Relaxed structures from a DFT study of WCl6 adsorbed on bare Mo(110)

They can include metastable forms and reference structures, such as a clean host or a free molecule. Learned potentials proposed many of the starting structures, and made any amorphous part.

A slab (Cl6Mo64W), relaxed in r2SCAN+rVV10 with the first 32 atoms held:
71
Lattice="10.8912 0 0 -3.6304 10.2683 0 0 0 28" pbc="T T F"
Mo 0.908 1.284 5
Mo 3.63 1.284 5
Mo 6.353 1.284 5
Mo 9.076 1.284 5
Mo 0 3.851 5
Mo 2.723 3.851 5
Mo 5.446 3.851 5
Mo 8.168 3.851 5
Mo -0.908 6.418 5
Mo 1.815 6.418 5
Mo 4.538 6.418 5
Mo 7.261 6.418 5
Mo -1.815 8.985 5
Mo 0.908 8.985 5
Mo 3.63 8.985 5
Mo 6.353 8.985 5
Mo 0 0 7.223
Mo 2.723 0 7.223
Mo 5.446 0 7.223
Mo 8.168 0 7.223
Mo -0.908 2.567 7.223
Mo 1.815 2.567 7.223
Mo 4.538 2.567 7.223
Mo 7.261 2.567 7.223
Mo -1.815 5.134 7.223
Mo 0.908 5.134 7.223
Mo 3.63 5.134 7.223
Mo 6.353 5.134 7.223
Mo -2.723 7.701 7.223
Mo 0 7.701 7.223
Mo 2.723 7.701 7.223
Mo 5.446 7.701 7.223
Mo 3.622 1.287 9.416
Mo 9.082 1.299 9.434
Mo 0.009 3.845 9.449
Mo 5.481 3.851 9.449
Mo 8.178 3.865 9.442
Mo 1.796 6.419 9.425
Mo 7.247 6.418 9.421
Mo 0.896 1.289 9.456
Mo 6.33 1.277 9.454
Mo 2.714 3.857 9.454
Mo -0.915 6.43 9.474
Mo 4.538 6.412 9.482
Mo -1.811 8.976 9.467
Mo 0.908 8.975 9.469
Mo 3.623 8.99 9.481
Mo 6.349 8.978 9.452
Mo -1.811 5.142 11.536
Mo 3.554 5.163 11.54
Mo 2.707 0.006 11.575
Mo 10.839 0.046 11.571
Mo 1.769 2.59 11.635
Mo 4.499 2.563 11.6
Mo 7.297 2.559 11.616
Mo 0.886 5.158 11.581
Mo 5.555 7.647 11.617
Mo 0.09 7.667 11.644
Mo 2.674 7.742 11.644
Mo 8.126 7.736 11.602
Mo 4.553 10.209 11.586
Mo 5.403 0.06 11.705
Mo -0.888 2.542 11.658
Mo 6.353 5.142 11.701
Cl 4.263 8.489 13.531
Cl -1.278 8.617 13.512
W 5.889 2.675 13.643
Cl 3.369 3.058 13.83
Cl 8.399 2.39 13.912
Cl 6.208 4.982 14.228
Cl 5.481 0.393 14.27

A slab (Cl6Mo64W), relaxed in r2SCAN+rVV10 with the first 32 atoms held:
71
Lattice="10.8912 0 0 -3.6304 10.2683 0 0 0 28" pbc="T T F"
Mo 0.908 1.284 5
Mo 3.63 1.284 5
Mo 6.353 1.284 5
Mo 9.076 1.284 5
Mo 0 3.851 5
Mo 2.723 3.851 5
Mo 5.446 3.851 5
Mo 8.168 3.851 5
Mo -0.908 6.418 5
Mo 1.815 6.418 5
Mo 4.538 6.418 5
Mo 7.261 6.418 5
Mo -1.815 8.985 5
Mo 0.908 8.985 5
Mo 3.63 8.985 5
Mo 6.353 8.985 5
Mo 0 0 7.223
Mo 2.723 0 7.223
Mo 5.446 0 7.223
Mo 8.168 0 7.223
Mo -0.908 2.567 7.223
Mo 1.815 2.567 7.223
Mo 4.538 2.567 7.223
Mo 7.261 2.567 7.223
Mo -1.815 5.134 7.223
Mo 0.908 5.134 7.223
Mo 3.63 5.134 7.223
Mo 6.353 5.134 7.223
Mo -2.723 7.701 7.223
Mo 0 7.701 7.223
Mo 2.723 7.701 7.223
Mo 5.446 7.701 7.223
Mo 0.902 1.276 9.448
Mo 3.615 1.281 9.444
Mo 6.354 1.281 9.446
Mo 0.003 3.836 9.444
Mo 8.171 3.852 9.45
Mo -0.91 6.418 9.446
Mo 7.265 6.42 9.45
Mo 0.908 8.988 9.45
Mo 3.631 8.989 9.45
Mo 9.074 1.283 9.456
Mo 2.725 3.854 9.479
Mo 5.442 3.856 9.457
Mo 1.821 6.416 9.457
Mo 4.536 6.415 9.471
Mo -1.815 8.983 9.456
Mo 6.354 8.985 9.465
Mo 2.724 0 11.582
Mo 5.447 0.008 11.584
Mo 8.168 0.005 11.593
Mo 4.593 2.539 11.574
Mo 7.314 2.544 11.582
Mo -0.908 2.568 11.582
Mo -1.808 5.138 11.584
Mo 3.642 5.149 11.647
Mo 6.376 5.136 11.591
Mo 0.863 5.177 11.575
Mo -2.718 7.702 11.592
Mo -0.039 7.743 11.582
Mo 2.717 7.724 11.591
Mo 5.462 7.724 11.579
Mo 7.257 10.262 11.581
Mo 1.813 2.563 11.664
Cl 4.902 4.016 13.633
Cl 2.156 5.959 13.633
Cl 1.967 2.78 14.131
W 3.115 4.401 15.45
Cl 4.395 6.211 15.939
Cl 4.12 2.861 16.753
Cl 1.33 4.835 16.756

A slab (Cl6Mo64W), relaxed in r2SCAN+rVV10 with the first 32 atoms held:
71
Lattice="10.8912 0 0 -3.6304 10.2683 0 0 0 28" pbc="T T F"
Mo 0.908 1.284 5
Mo 3.63 1.284 5
Mo 6.353 1.284 5
Mo 9.076 1.284 5
Mo 0 3.851 5
Mo 2.723 3.851 5
Mo 5.446 3.851 5
Mo 8.168 3.851 5
Mo -0.908 6.418 5
Mo 1.815 6.418 5
Mo 4.538 6.418 5
Mo 7.261 6.418 5
Mo -1.815 8.985 5
Mo 0.908 8.985 5
Mo 3.63 8.985 5
Mo 6.353 8.985 5
Mo 0 0 7.223
Mo 2.723 0 7.223
Mo 5.446 0 7.223
Mo 8.168 0 7.223
Mo -0.908 2.567 7.223
Mo 1.815 2.567 7.223
Mo 4.538 2.567 7.223
Mo 7.261 2.567 7.223
Mo -1.815 5.134 7.223
Mo 0.908 5.134 7.223
Mo 3.63 5.134 7.223
Mo 6.353 5.134 7.223
Mo -2.723 7.701 7.223
Mo 0 7.701 7.223
Mo 2.723 7.701 7.223
Mo 5.446 7.701 7.223
Mo 0.902 1.259 9.45
Mo 9.086 1.283 9.437
Mo 1.811 6.424 9.426
Mo 4.56 6.446 9.43
Mo 7.26 6.427 9.43
Mo -1.831 8.975 9.426
Mo 3.616 1.286 9.483
Mo 6.339 1.305 9.473
Mo 0.001 3.828 9.458
Mo 2.726 3.846 9.453
Mo 5.444 3.869 9.476
Mo 8.159 3.866 9.457
Mo -0.909 6.413 9.451
Mo 0.896 8.987 9.456
Mo 3.636 8.984 9.458
Mo 6.347 8.979 9.459
Mo 8.1 0.016 11.611
Mo 7.355 2.483 11.598
Mo 9.904 2.593 11.597
Mo 3.6 5.201 11.586
Mo 9.055 5.155 11.562
Mo 5.527 7.629 11.602
Mo -2.73 7.723 11.574
Mo -0.004 7.716 11.557
Mo 2.687 7.754 11.623
Mo 1.843 10.245 11.583
Mo -3.548 10.259 11.582
Mo -0.869 10.258 11.627
Mo 1.799 2.643 11.719
Mo 6.309 5.134 11.653
Mo 0.844 5.179 11.671
Mo 4.414 2.601 11.858
Cl 0.209 1.584 13.528
Cl 6.25 3.451 13.53
Cl 4.245 8.577 13.522
Cl 4.227 0.683 13.582
W 2.65 4.182 13.571
Cl 0.589 5.229 14.188
Cl 3.66 3.78 15.595

A slab (Cl6Mo64W), relaxed in r2SCAN+rVV10 with the first 32 atoms held:
71
Lattice="10.8912 0 0 -3.6304 10.2683 0 0 0 28" pbc="T T F"
Mo 0.908 1.284 5
Mo 3.63 1.284 5
Mo 6.353 1.284 5
Mo 9.076 1.284 5
Mo 0 3.851 5
Mo 2.723 3.851 5
Mo 5.446 3.851 5
Mo 8.168 3.851 5
Mo -0.908 6.418 5
Mo 1.815 6.418 5
Mo 4.538 6.418 5
Mo 7.261 6.418 5
Mo -1.815 8.985 5
Mo 0.908 8.985 5
Mo 3.63 8.985 5
Mo 6.353 8.985 5
Mo 0 0 7.223
Mo 2.723 0 7.223
Mo 5.446 0 7.223
Mo 8.168 0 7.223
Mo -0.908 2.567 7.223
Mo 1.815 2.567 7.223
Mo 4.538 2.567 7.223
Mo 7.261 2.567 7.223
Mo -1.815 5.134 7.223
Mo 0.908 5.134 7.223
Mo 3.63 5.134 7.223
Mo 6.353 5.134 7.223
Mo -2.723 7.701 7.223
Mo 0 7.701 7.223
Mo 2.723 7.701 7.223
Mo 5.446 7.701 7.223
Mo 6.347 1.264 9.445
Mo 9.08 1.292 9.438
Mo 5.421 3.817 9.428
Mo 1.815 6.405 9.431
Mo 4.52 6.423 9.431
Mo -1.796 9.005 9.443
Mo 6.352 8.998 9.428
Mo 0.899 1.285 9.453
Mo 3.609 1.299 9.495
Mo 8.162 3.841 9.459
Mo -0.011 3.859 9.473
Mo 2.719 3.858 9.462
Mo -0.908 6.434 9.456
Mo 7.27 6.428 9.459
Mo 0.929 8.979 9.453
Mo 3.633 8.983 9.463
Mo 0.888 5.128 11.547
Mo 5.386 0.037 11.632
Mo 10.822 0.056 11.613
Mo 4.667 2.53 11.615
Mo -0.872 2.577 11.588
Mo 7.233 2.612 11.633
Mo 6.302 5.138 11.572
Mo 3.582 5.184 11.632
Mo -0.01 7.663 11.604
Mo 2.727 7.66 11.623
Mo 8.138 7.767 11.588
Mo -0.826 10.217 11.572
Mo 4.577 10.238 11.595
Mo 1.75 2.613 11.719
Mo 5.493 7.686 11.676
Mo 9.006 5.141 11.789
Cl 1.459 0.743 13.519
Cl 3.395 3.509 13.521
W 6.909 6.554 13.504
Cl 3.098 9.352 13.511
Cl 8.791 3.255 13.599
Cl -1.493 6.892 13.7
Cl 5.615 6.627 15.382

A slab (Cl6Mo64W, net moment 1.9 μB), relaxed in r2SCAN+rVV10 with the first 32 atoms held:
71
Lattice="10.8912 0 0 -3.6304 10.2683 0 0 0 28" pbc="T T F"
Mo 0.908 1.284 5
Mo 3.63 1.284 5
Mo 6.353 1.284 5
Mo 9.076 1.284 5
Mo 0 3.851 5
Mo 2.723 3.851 5
Mo 5.446 3.851 5
Mo 8.168 3.851 5
Mo -0.908 6.418 5
Mo 1.815 6.418 5
Mo 4.538 6.418 5
Mo 7.261 6.418 5
Mo -1.815 8.985 5
Mo 0.908 8.985 5
Mo 3.63 8.985 5
Mo 6.353 8.985 5
Mo 0 0 7.223
Mo 2.723 0 7.223
Mo 5.446 0 7.223
Mo 8.168 0 7.223
Mo -0.908 2.567 7.223
Mo 1.815 2.567 7.223
Mo 4.538 2.567 7.223
Mo 7.261 2.567 7.223
Mo -1.815 5.134 7.223
Mo 0.908 5.134 7.223
Mo 3.63 5.134 7.223
Mo 6.353 5.134 7.223
Mo -2.723 7.701 7.223
Mo 0 7.701 7.223
Mo 2.723 7.701 7.223
Mo 5.446 7.701 7.223
Mo 3.628 1.274 9.444
Mo -0.008 3.845 9.444
Mo 8.17 3.85 9.448
Mo 7.259 6.436 9.441
Mo 0.907 8.986 9.448
Mo 3.648 8.989 9.442
Mo 6.358 8.991 9.449
Mo 0.907 1.283 9.463
Mo 6.352 1.281 9.452
Mo 9.075 1.285 9.456
Mo 2.725 3.854 9.475
Mo 5.439 3.853 9.458
Mo -0.909 6.415 9.452
Mo 1.82 6.412 9.458
Mo 4.535 6.413 9.481
Mo -1.813 8.984 9.456
Mo 0.006 0.008 11.578
Mo 1.799 2.545 11.58
Mo 4.541 2.545 11.594
Mo 7.309 2.52 11.581
Mo 9.981 2.571 11.594
Mo 0.886 5.13 11.594
Mo 6.395 5.1 11.569
Mo 9.071 5.131 11.583
Mo -0.061 7.731 11.581
Mo 2.677 7.728 11.57
Mo 8.168 7.7 11.582
Mo -0.903 10.267 11.594
Mo 1.814 10.262 11.583
Mo 4.538 10.267 11.582
Mo 3.619 5.117 11.651
Mo 5.446 7.701 11.673
Cl 5.132 4.235 13.604
Cl 2.287 6.249 13.605
Cl 5.301 7.491 14.159
W 4.109 5.807 15.465
Cl 2.809 3.973 15.832
Cl 5.888 5.358 16.789
Cl 3.104 7.335 16.797

A slab (Cl6Mo64W, net moment 1.9 μB), relaxed in rev-vdW-DF2 with the first 32 atoms held:
71
Lattice="10.9054 0 0 -3.6351 10.2817 0 0 0 28.0364" pbc="T T F"
Mo 0.909 1.286 5.007
Mo 3.635 1.286 5.007
Mo 6.361 1.286 5.007
Mo 9.088 1.286 5.007
Mo 0 3.856 5.007
Mo 2.727 3.856 5.007
Mo 5.453 3.856 5.007
Mo 8.179 3.856 5.007
Mo -0.909 6.426 5.007
Mo 1.817 6.426 5.007
Mo 4.544 6.426 5.007
Mo 7.27 6.426 5.007
Mo -1.817 8.997 5.007
Mo 0.909 8.997 5.007
Mo 3.635 8.997 5.007
Mo 6.361 8.997 5.007
Mo 0 0 7.232
Mo 2.727 0 7.232
Mo 5.453 0 7.232
Mo 8.179 0 7.232
Mo -0.909 2.57 7.232
Mo 1.817 2.57 7.232
Mo 4.544 2.57 7.232
Mo 7.27 2.57 7.232
Mo -1.817 5.141 7.232
Mo 0.909 5.141 7.232
Mo 3.635 5.141 7.232
Mo 6.361 5.141 7.232
Mo -2.727 7.711 7.232
Mo 0 7.711 7.232
Mo 2.727 7.711 7.232
Mo 5.453 7.711 7.232
Mo 0.908 1.285 9.474
Mo 3.635 1.279 9.462
Mo 6.361 1.281 9.46
Mo 9.088 1.287 9.467
Mo -0.005 3.853 9.462
Mo 2.728 3.858 9.482
Mo 5.444 3.859 9.468
Mo 8.18 3.858 9.458
Mo -0.912 6.424 9.46
Mo 1.823 6.419 9.468
Mo 4.541 6.422 9.49
Mo 7.267 6.441 9.454
Mo -1.816 8.997 9.467
Mo 0.911 8.998 9.458
Mo 3.651 8.998 9.454
Mo 6.366 9.002 9.458
Mo 0.009 0.012 11.591
Mo 8.178 0.003 11.596
Mo 1.801 2.547 11.591
Mo 4.548 2.542 11.598
Mo 7.31 2.528 11.59
Mo 9.992 2.57 11.609
Mo 0.881 5.136 11.598
Mo 6.4 5.098 11.59
Mo 9.078 5.138 11.599
Mo -2.723 7.711 11.596
Mo -0.053 7.734 11.59
Mo 2.674 7.733 11.589
Mo -0.908 10.277 11.609
Mo 1.818 10.271 11.599
Mo 3.628 5.13 11.67
Mo 5.462 7.723 11.669
Cl 5.101 4.341 13.666
Cl 2.393 6.255 13.665
Cl 5.405 7.643 14.15
W 4.212 5.956 15.486
Cl 2.954 4.177 16.189
Cl 6.078 5.556 16.713
Cl 3.208 7.582 16.71

A slab (Cl6Mo64W, net moment 1.9 μB), relaxed in vdW-DF2 with the first 32 atoms held:
71
Lattice="11.1831 0 0 -3.7277 10.5435 0 0 0 28.7504" pbc="T T F"
Mo 0.932 1.318 5.134
Mo 3.727 1.318 5.134
Mo 6.523 1.318 5.134
Mo 9.319 1.318 5.134
Mo 0 3.954 5.134
Mo 2.796 3.954 5.134
Mo 5.592 3.954 5.134
Mo 8.387 3.954 5.134
Mo -0.932 6.59 5.134
Mo 1.864 6.59 5.134
Mo 4.66 6.59 5.134
Mo 7.456 6.59 5.134
Mo -1.864 9.226 5.134
Mo 0.932 9.226 5.134
Mo 3.727 9.226 5.134
Mo 6.523 9.226 5.134
Mo 0 0 7.417
Mo 2.796 0 7.417
Mo 5.592 0 7.417
Mo 8.387 0 7.417
Mo -0.932 2.636 7.417
Mo 1.864 2.636 7.417
Mo 4.66 2.636 7.417
Mo 7.456 2.636 7.417
Mo -1.864 5.272 7.417
Mo 0.932 5.272 7.417
Mo 3.727 5.272 7.417
Mo 6.523 5.272 7.417
Mo -2.796 7.907 7.417
Mo 0 7.907 7.417
Mo 2.796 7.907 7.417
Mo 5.592 7.907 7.417
Mo 0.932 1.318 9.719
Mo 3.73 1.316 9.713
Mo 6.527 1.312 9.7
Mo 9.319 1.322 9.709
Mo -0.002 3.956 9.713
Mo 2.798 3.957 9.719
Mo 5.58 3.964 9.72
Mo 8.384 3.958 9.702
Mo -0.938 6.591 9.7
Mo 1.877 6.582 9.72
Mo 4.655 6.583 9.744
Mo 7.45 6.602 9.7
Mo -1.86 9.226 9.709
Mo 0.937 9.223 9.702
Mo 3.741 9.225 9.7
Mo 6.526 9.229 9.703
Mo 0.018 0.026 11.878
Mo 8.382 0.019 11.89
Mo 1.847 2.611 11.894
Mo 4.642 2.598 11.87
Mo 7.485 2.592 11.885
Mo 10.242 2.635 11.904
Mo 0.902 5.243 11.87
Mo 6.564 5.227 11.902
Mo 9.293 5.271 11.894
Mo -2.776 7.909 11.89
Mo -0.051 7.92 11.885
Mo 2.741 7.931 11.903
Mo 5.622 7.95 11.945
Mo -0.93 10.535 11.904
Mo 1.872 10.518 11.893
Mo 3.716 5.257 11.999
Cl 5.323 4.619 14.16
Cl 2.585 6.564 14.164
Cl 5.715 8.072 14.515
W 4.519 6.383 16.009
Cl 3.274 4.632 16.918
Cl 6.485 6.03 17.177
Cl 3.546 8.122 17.185

A slab (Cl6Mo64W), relaxed in rev-vdW-DF2 with the first 32 atoms held:
71
Lattice="10.9054 0 0 -3.6351 10.2817 0 0 0 28.0364" pbc="T T F"
Mo 0.909 1.286 5.007
Mo 3.635 1.286 5.007
Mo 6.361 1.286 5.007
Mo 9.088 1.286 5.007
Mo 0 3.856 5.007
Mo 2.727 3.856 5.007
Mo 5.453 3.856 5.007
Mo 8.179 3.856 5.007
Mo -0.909 6.426 5.007
Mo 1.817 6.426 5.007
Mo 4.544 6.426 5.007
Mo 7.27 6.426 5.007
Mo -1.817 8.997 5.007
Mo 0.909 8.997 5.007
Mo 3.635 8.997 5.007
Mo 6.361 8.997 5.007
Mo 0 0 7.232
Mo 2.727 0 7.232
Mo 5.453 0 7.232
Mo 8.179 0 7.232
Mo -0.909 2.57 7.232
Mo 1.817 2.57 7.232
Mo 4.544 2.57 7.232
Mo 7.27 2.57 7.232
Mo -1.817 5.141 7.232
Mo 0.909 5.141 7.232
Mo 3.635 5.141 7.232
Mo 6.361 5.141 7.232
Mo -2.727 7.711 7.232
Mo 0 7.711 7.232
Mo 2.727 7.711 7.232
Mo 5.453 7.711 7.232
Mo 5.429 3.824 9.438
Mo 1.819 6.415 9.443
Mo 4.526 6.43 9.442
Mo 6.36 9.01 9.439
Mo 0.901 1.288 9.465
Mo 3.612 1.302 9.505
Mo 6.355 1.267 9.457
Mo 9.09 1.292 9.451
Mo 8.174 3.849 9.473
Mo -0.011 3.865 9.482
Mo 2.723 3.862 9.475
Mo -0.91 6.441 9.466
Mo 7.281 6.435 9.47
Mo -1.801 9.016 9.454
Mo 0.929 8.99 9.467
Mo 3.637 8.994 9.473
Mo 5.388 0.04 11.645
Mo 10.839 0.056 11.63
Mo 4.669 2.536 11.631
Mo -0.873 2.576 11.6
Mo 7.242 2.613 11.648
Mo 0.881 5.139 11.565
Mo 6.312 5.141 11.591
Mo 3.584 5.189 11.645
Mo -0.007 7.668 11.616
Mo 2.738 7.674 11.639
Mo 8.15 7.781 11.601
Mo -0.83 10.232 11.587
Mo 4.58 10.248 11.612
Mo 1.756 2.619 11.728
Mo 5.499 7.701 11.681
Mo 9.023 5.146 11.792
Cl 1.468 0.736 13.541
Cl 3.411 3.512 13.544
W 6.896 6.569 13.535
Cl 3.073 9.384 13.536
Cl 8.804 3.262 13.611
Cl -1.526 6.902 13.729
Cl 5.474 6.596 15.327

A slab (Cl6Mo64W), relaxed in vdW-DF2 with the first 32 atoms held:
71
Lattice="11.1831 0 0 -3.7277 10.5435 0 0 0 28.7504" pbc="T T F"
Mo 0.932 1.318 5.134
Mo 3.727 1.318 5.134
Mo 6.523 1.318 5.134
Mo 9.319 1.318 5.134
Mo 0 3.954 5.134
Mo 2.796 3.954 5.134
Mo 5.592 3.954 5.134
Mo 8.387 3.954 5.134
Mo -0.932 6.59 5.134
Mo 1.864 6.59 5.134
Mo 4.66 6.59 5.134
Mo 7.456 6.59 5.134
Mo -1.864 9.226 5.134
Mo 0.932 9.226 5.134
Mo 3.727 9.226 5.134
Mo 6.523 9.226 5.134
Mo 0 0 7.417
Mo 2.796 0 7.417
Mo 5.592 0 7.417
Mo 8.387 0 7.417
Mo -0.932 2.636 7.417
Mo 1.864 2.636 7.417
Mo 4.66 2.636 7.417
Mo 7.456 2.636 7.417
Mo -1.864 5.272 7.417
Mo 0.932 5.272 7.417
Mo 3.727 5.272 7.417
Mo 6.523 5.272 7.417
Mo -2.796 7.907 7.417
Mo 0 7.907 7.417
Mo 2.796 7.907 7.417
Mo 5.592 7.907 7.417
Mo 0.913 1.333 9.735
Mo 3.701 1.334 9.744
Mo 6.535 1.295 9.727
Mo 9.325 1.32 9.726
Mo 5.564 3.919 9.669
Mo 8.39 3.94 9.712
Mo 0.01 3.968 9.683
Mo 2.795 3.957 9.73
Mo -0.932 6.598 9.71
Mo 1.88 6.581 9.68
Mo 4.652 6.579 9.688
Mo 7.455 6.609 9.701
Mo 0.948 9.217 9.716
Mo 3.74 9.214 9.732
Mo 6.521 9.23 9.676
Mo -1.85 9.252 9.694
Mo 5.473 0.048 11.95
Mo 4.79 2.577 11.938
Mo 7.364 2.669 11.947
Mo 6.523 5.237 11.89
Mo -1.827 5.27 11.95
Mo 0.911 5.278 11.861
Mo 3.668 5.337 11.937
Mo 2.853 7.849 11.936
Mo 0.004 7.881 11.855
Mo 8.351 7.96 11.932
Mo -0.845 10.489 11.898
Mo 7.423 10.528 11.909
Mo -0.945 2.735 11.954
Mo 1.744 2.712 12.015
Mo 5.66 7.898 11.979
Mo 4.769 10.506 11.978
Cl 1.478 0.728 13.925
Cl 3.52 3.583 13.919
W 6.963 6.667 13.917
Cl 2.986 9.558 13.929
Cl 8.778 1.971 13.985
Cl -1.739 6.895 14.224
Cl 5.38 6.64 15.623
